Relaxed crystal structures

YCo4B4 (P42/nmc), no spin, relaxed in r2SCAN:
{"group": "P4_2/nmc", "origin": 1, "cell": {"a": 4.974, "c": 6.935}, "sites": [["Y", "2b", 0, 0, 0.5], ["Co", "8g", 0, 0.2457, 0.1364], ["B", "8g", 0, 0.3239, 0.8403]]}
